Relaxed structures from a DFT study of CO adsorbed on Ru(0001) precovered with 5.9 Cl per nm²

They can include metastable forms and reference structures, such as a clean host or a free molecule. Learned potentials proposed many of the starting structures, and made any amorphous part.

A slab (CCl6ORu64), relaxed in rev-vdW-DF2 with the first 32 atoms held:
72
Lattice="10.8425 0 0 -5.4212 9.3898 0 0 0 22.5" pbc="T T F"
Ru 0 1.565 6
Ru 2.711 1.565 6
Ru 5.421 1.565 6
Ru 8.132 1.565 6
Ru -1.355 3.912 6
Ru 1.355 3.912 6
Ru 4.066 3.912 6
Ru 6.777 3.912 6
Ru -2.711 6.26 6
Ru 0 6.26 6
Ru 2.711 6.26 6
Ru 5.421 6.26 6
Ru -4.066 8.607 6
Ru -1.355 8.607 6
Ru 1.355 8.607 6
Ru 4.066 8.607 6
Ru 1.355 0.783 8.138
Ru 4.066 0.783 8.138
Ru 6.777 0.783 8.138
Ru 9.487 0.783 8.138
Ru 0 3.13 8.138
Ru 2.711 3.13 8.138
Ru 5.421 3.13 8.138
Ru 8.132 3.13 8.138
Ru -1.355 5.477 8.138
Ru 1.355 5.477 8.138
Ru 4.066 5.477 8.138
Ru 6.777 5.477 8.138
Ru -2.711 7.825 8.138
Ru 0 7.825 8.138
Ru 2.711 7.825 8.138
Ru 5.421 7.825 8.138
Ru 0.006 1.554 10.27
Ru 2.711 1.563 10.27
Ru 5.419 1.569 10.272
Ru 8.142 1.568 10.268
Ru -1.361 3.9 10.27
Ru 1.37 3.911 10.27
Ru 4.07 3.91 10.285
Ru 6.783 3.906 10.272
Ru 5.422 6.248 10.273
Ru -2.703 6.261 10.262
Ru 0 6.258 10.264
Ru 2.717 6.261 10.271
Ru -4.066 8.618 10.27
Ru -1.35 8.602 10.266
Ru 1.373 8.603 10.268
Ru 4.063 8.607 10.268
Ru 1.388 0.816 12.343
Ru 4.078 0.763 12.321
Ru 6.772 0.755 12.304
Ru -0.011 3.148 12.306
Ru 2.715 3.097 12.334
Ru 5.453 3.149 12.334
Ru 8.088 3.136 12.345
Ru -1.34 5.468 12.316
Ru 1.334 5.474 12.315
Ru 4.038 5.49 12.338
Ru 6.792 5.497 12.316
Ru -2.721 7.814 12.314
Ru 0.005 7.839 12.313
Ru 2.725 7.781 12.344
Ru 5.449 7.83 12.307
Ru 9.49 0.782 12.424
C 9.485 0.788 14.316
Cl -0.091 4.723 14.271
Cl -3.988 7.114 14.272
Cl 0.027 9.289 14.272
Cl 2.17 1.897 14.386
Cl 6.76 3.259 14.39
Cl 3.303 6.585 14.389
O 9.482 0.792 15.473

A slab (CCl6ORu64), relaxed in rev-vdW-DF2 with the first 32 atoms held:
72
Lattice="10.8425 0 0 -5.4212 9.3898 0 0 0 22.5" pbc="T T F"
Ru 0 1.565 6
Ru 2.711 1.565 6
Ru 5.421 1.565 6
Ru 8.132 1.565 6
Ru -1.355 3.912 6
Ru 1.355 3.912 6
Ru 4.066 3.912 6
Ru 6.777 3.912 6
Ru -2.711 6.26 6
Ru 0 6.26 6
Ru 2.711 6.26 6
Ru 5.421 6.26 6
Ru -4.066 8.607 6
Ru -1.355 8.607 6
Ru 1.355 8.607 6
Ru 4.066 8.607 6
Ru 1.355 0.783 8.138
Ru 4.066 0.783 8.138
Ru 6.777 0.783 8.138
Ru 9.487 0.783 8.138
Ru 0 3.13 8.138
Ru 2.711 3.13 8.138
Ru 5.421 3.13 8.138
Ru 8.132 3.13 8.138
Ru -1.355 5.477 8.138
Ru 1.355 5.477 8.138
Ru 4.066 5.477 8.138
Ru 6.777 5.477 8.138
Ru -2.711 7.825 8.138
Ru 0 7.825 8.138
Ru 2.711 7.825 8.138
Ru 5.421 7.825 8.138
Ru -0.009 1.56 10.27
Ru 2.714 1.557 10.262
Ru 5.43 1.576 10.27
Ru 8.145 1.565 10.27
Ru -1.356 3.916 10.268
Ru 1.366 3.917 10.273
Ru 4.074 3.91 10.272
Ru 6.779 3.902 10.268
Ru -2.697 6.247 10.268
Ru 0.003 6.254 10.271
Ru 2.715 6.258 10.285
Ru 5.417 6.26 10.272
Ru -4.058 8.605 10.266
Ru -1.354 8.609 10.264
Ru 1.364 8.595 10.27
Ru 4.068 8.608 10.27
Ru 9.475 0.738 12.343
Ru 1.36 0.796 12.314
Ru 4.082 0.774 12.316
Ru 6.755 0.783 12.306
Ru 0.009 3.103 12.308
Ru 2.701 3.106 12.316
Ru 5.395 3.165 12.345
Ru 4.065 5.441 12.335
Ru -1.31 5.487 12.344
Ru 1.33 5.496 12.338
Ru 6.799 5.495 12.304
Ru -2.72 7.813 12.313
Ru -0.007 7.846 12.315
Ru 2.741 7.838 12.334
Ru 5.445 7.824 12.321
Ru 8.134 3.128 12.424
Cl 5.351 0.064 14.27
Cl 1.335 2.244 14.272
C 8.123 3.126 14.316
Cl -3.966 7.07 14.271
Cl 4.628 4.254 14.39
Cl 0.015 5.581 14.39
Cl 3.503 8.912 14.386
O 8.116 3.124 15.473

A slab (CCl6ORu64), relaxed in rev-vdW-DF2 with the first 32 atoms held:
72
Lattice="10.8425 0 0 -5.4212 9.3898 0 0 0 22.5" pbc="T T F"
Ru 0 1.565 6
Ru 2.711 1.565 6
Ru 5.421 1.565 6
Ru 8.132 1.565 6
Ru -1.355 3.912 6
Ru 1.355 3.912 6
Ru 4.066 3.912 6
Ru 6.777 3.912 6
Ru -2.711 6.26 6
Ru 0 6.26 6
Ru 2.711 6.26 6
Ru 5.421 6.26 6
Ru -4.066 8.607 6
Ru -1.355 8.607 6
Ru 1.355 8.607 6
Ru 4.066 8.607 6
Ru 1.355 0.783 8.138
Ru 4.066 0.783 8.138
Ru 6.777 0.783 8.138
Ru 9.487 0.783 8.138
Ru 0 3.13 8.138
Ru 2.711 3.13 8.138
Ru 5.421 3.13 8.138
Ru 8.132 3.13 8.138
Ru -1.355 5.477 8.138
Ru 1.355 5.477 8.138
Ru 4.066 5.477 8.138
Ru 6.777 5.477 8.138
Ru -2.711 7.825 8.138
Ru 0 7.825 8.138
Ru 2.711 7.825 8.138
Ru 5.421 7.825 8.138
Ru 0.012 1.565 10.261
Ru 2.717 1.551 10.276
Ru 5.426 1.559 10.254
Ru 8.133 1.558 10.274
Ru -1.35 3.908 10.254
Ru 1.358 3.901 10.263
Ru 4.076 3.909 10.266
Ru 6.764 3.929 10.294
Ru 5.425 6.249 10.299
Ru -2.716 6.267 10.254
Ru 0.008 6.256 10.262
Ru 2.727 6.265 10.268
Ru -4.058 8.596 10.274
Ru -1.356 8.613 10.277
Ru 1.363 8.609 10.265
Ru 4.07 8.588 10.285
Ru 1.345 0.759 12.319
Ru 4.085 0.794 12.331
Ru 6.753 0.8 12.319
Ru 9.506 0.762 12.306
Ru -0.048 3.137 12.324
Ru 2.694 3.127 12.303
Ru 5.427 3.094 12.324
Ru 8.166 3.138 12.315
Ru 1.364 5.442 12.299
Ru -1.365 5.494 12.292
Ru -2.681 7.825 12.332
Ru 0.043 7.83 12.311
Ru 2.657 7.84 12.34
Ru 4.013 5.428 12.412
Ru 6.828 5.482 12.431
Ru 5.424 7.856 12.398
C 5.338 6.186 13.787
Cl 0.109 0.023 14.283
Cl 5.382 1.632 14.281
Cl 2.612 4.522 14.276
Cl -2.445 6.372 14.282
Cl -1.371 3.044 14.373
Cl 1.35 7.758 14.384
O 5.346 6.209 14.98

A slab (CCl6ORu64), relaxed in rev-vdW-DF2 with the first 32 atoms held:
72
Lattice="10.8425 0 0 -5.4212 9.3898 0 0 0 22.5" pbc="T T F"
Ru 0 1.565 6
Ru 2.711 1.565 6
Ru 5.421 1.565 6
Ru 8.132 1.565 6
Ru -1.355 3.912 6
Ru 1.355 3.912 6
Ru 4.066 3.912 6
Ru 6.777 3.912 6
Ru -2.711 6.26 6
Ru 0 6.26 6
Ru 2.711 6.26 6
Ru 5.421 6.26 6
Ru -4.066 8.607 6
Ru -1.355 8.607 6
Ru 1.355 8.607 6
Ru 4.066 8.607 6
Ru 1.355 0.783 8.138
Ru 4.066 0.783 8.138
Ru 6.777 0.783 8.138
Ru 9.487 0.783 8.138
Ru 0 3.13 8.138
Ru 2.711 3.13 8.138
Ru 5.421 3.13 8.138
Ru 8.132 3.13 8.138
Ru -1.355 5.477 8.138
Ru 1.355 5.477 8.138
Ru 4.066 5.477 8.138
Ru 6.777 5.477 8.138
Ru -2.711 7.825 8.138
Ru 0 7.825 8.138
Ru 2.711 7.825 8.138
Ru 5.421 7.825 8.138
Ru 0.006 1.554 10.269
Ru 2.712 1.563 10.269
Ru 5.419 1.568 10.271
Ru 8.142 1.567 10.268
Ru -1.361 3.899 10.27
Ru 1.371 3.912 10.27
Ru 4.07 3.91 10.285
Ru 6.783 3.907 10.271
Ru 5.423 6.248 10.273
Ru -2.702 6.262 10.263
Ru 0 6.258 10.264
Ru 2.718 6.261 10.271
Ru -4.066 8.618 10.27
Ru -1.349 8.602 10.267
Ru 1.374 8.603 10.267
Ru 4.062 8.607 10.268
Ru 1.388 0.816 12.343
Ru 4.077 0.763 12.321
Ru 6.772 0.754 12.304
Ru -0.011 3.148 12.305
Ru 2.715 3.097 12.334
Ru 5.452 3.149 12.334
Ru 8.089 3.137 12.344
Ru -1.34 5.468 12.316
Ru 1.334 5.474 12.315
Ru 4.038 5.49 12.338
Ru 6.792 5.497 12.316
Ru -2.721 7.814 12.314
Ru 0.005 7.84 12.313
Ru 2.725 7.781 12.345
Ru 5.449 7.83 12.307
Ru 9.49 0.783 12.425
C 9.484 0.796 14.316
Cl -0.091 4.72 14.27
Cl -3.987 7.119 14.273
Cl 0.031 9.29 14.273
Cl 2.174 1.895 14.385
Cl 6.76 3.274 14.388
Cl 3.3 6.582 14.39
O 9.478 0.805 15.473

A slab (CCl6ORu64), relaxed in rev-vdW-DF2 with the first 32 atoms held:
72
Lattice="10.8425 0 0 -5.4212 9.3898 0 0 0 22.5" pbc="T T F"
Ru 0 1.565 6
Ru 2.711 1.565 6
Ru 5.421 1.565 6
Ru 8.132 1.565 6
Ru -1.355 3.912 6
Ru 1.355 3.912 6
Ru 4.066 3.912 6
Ru 6.777 3.912 6
Ru -2.711 6.26 6
Ru 0 6.26 6
Ru 2.711 6.26 6
Ru 5.421 6.26 6
Ru -4.066 8.607 6
Ru -1.355 8.607 6
Ru 1.355 8.607 6
Ru 4.066 8.607 6
Ru 1.355 0.783 8.138
Ru 4.066 0.783 8.138
Ru 6.777 0.783 8.138
Ru 9.487 0.783 8.138
Ru 0 3.13 8.138
Ru 2.711 3.13 8.138
Ru 5.421 3.13 8.138
Ru 8.132 3.13 8.138
Ru -1.355 5.477 8.138
Ru 1.355 5.477 8.138
Ru 4.066 5.477 8.138
Ru 6.777 5.477 8.138
Ru -2.711 7.825 8.138
Ru 0 7.825 8.138
Ru 2.711 7.825 8.138
Ru 5.421 7.825 8.138
Ru -0.001 1.561 10.258
Ru 2.717 1.562 10.257
Ru 5.426 1.562 10.264
Ru 8.137 1.551 10.275
Ru -1.338 3.918 10.268
Ru 1.356 3.906 10.27
Ru 4.079 3.912 10.266
Ru 6.76 3.925 10.282
Ru -2.71 6.256 10.274
Ru 0.007 6.265 10.272
Ru 2.729 6.264 10.279
Ru 5.424 6.265 10.29
Ru -4.07 8.589 10.261
Ru -1.342 8.6 10.261
Ru 1.358 8.606 10.268
Ru 4.07 8.592 10.27
Ru 1.364 0.755 12.304
Ru 4.052 0.768 12.306
Ru 6.754 0.81 12.325
Ru 9.524 0.782 12.332
Ru -0.01 3.083 12.327
Ru 2.718 3.135 12.306
Ru 5.426 3.082 12.335
Ru 8.137 3.146 12.287
Ru 1.362 5.448 12.311
Ru -1.367 5.479 12.318
Ru 0.034 7.824 12.334
Ru -2.694 7.856 12.314
Ru 2.677 7.855 12.346
Ru 4.04 5.448 12.421
Ru 6.812 5.492 12.431
Ru 5.41 7.854 12.367
C 5.393 6.316 13.793
Cl 2.662 4.514 14.282
Cl -2.558 4.956 14.325
Cl -2.685 9.371 14.261
Cl -0.705 1.956 14.371
Cl 6.242 2.057 14.372
Cl 1.327 7.714 14.379
O 5.378 6.423 14.982
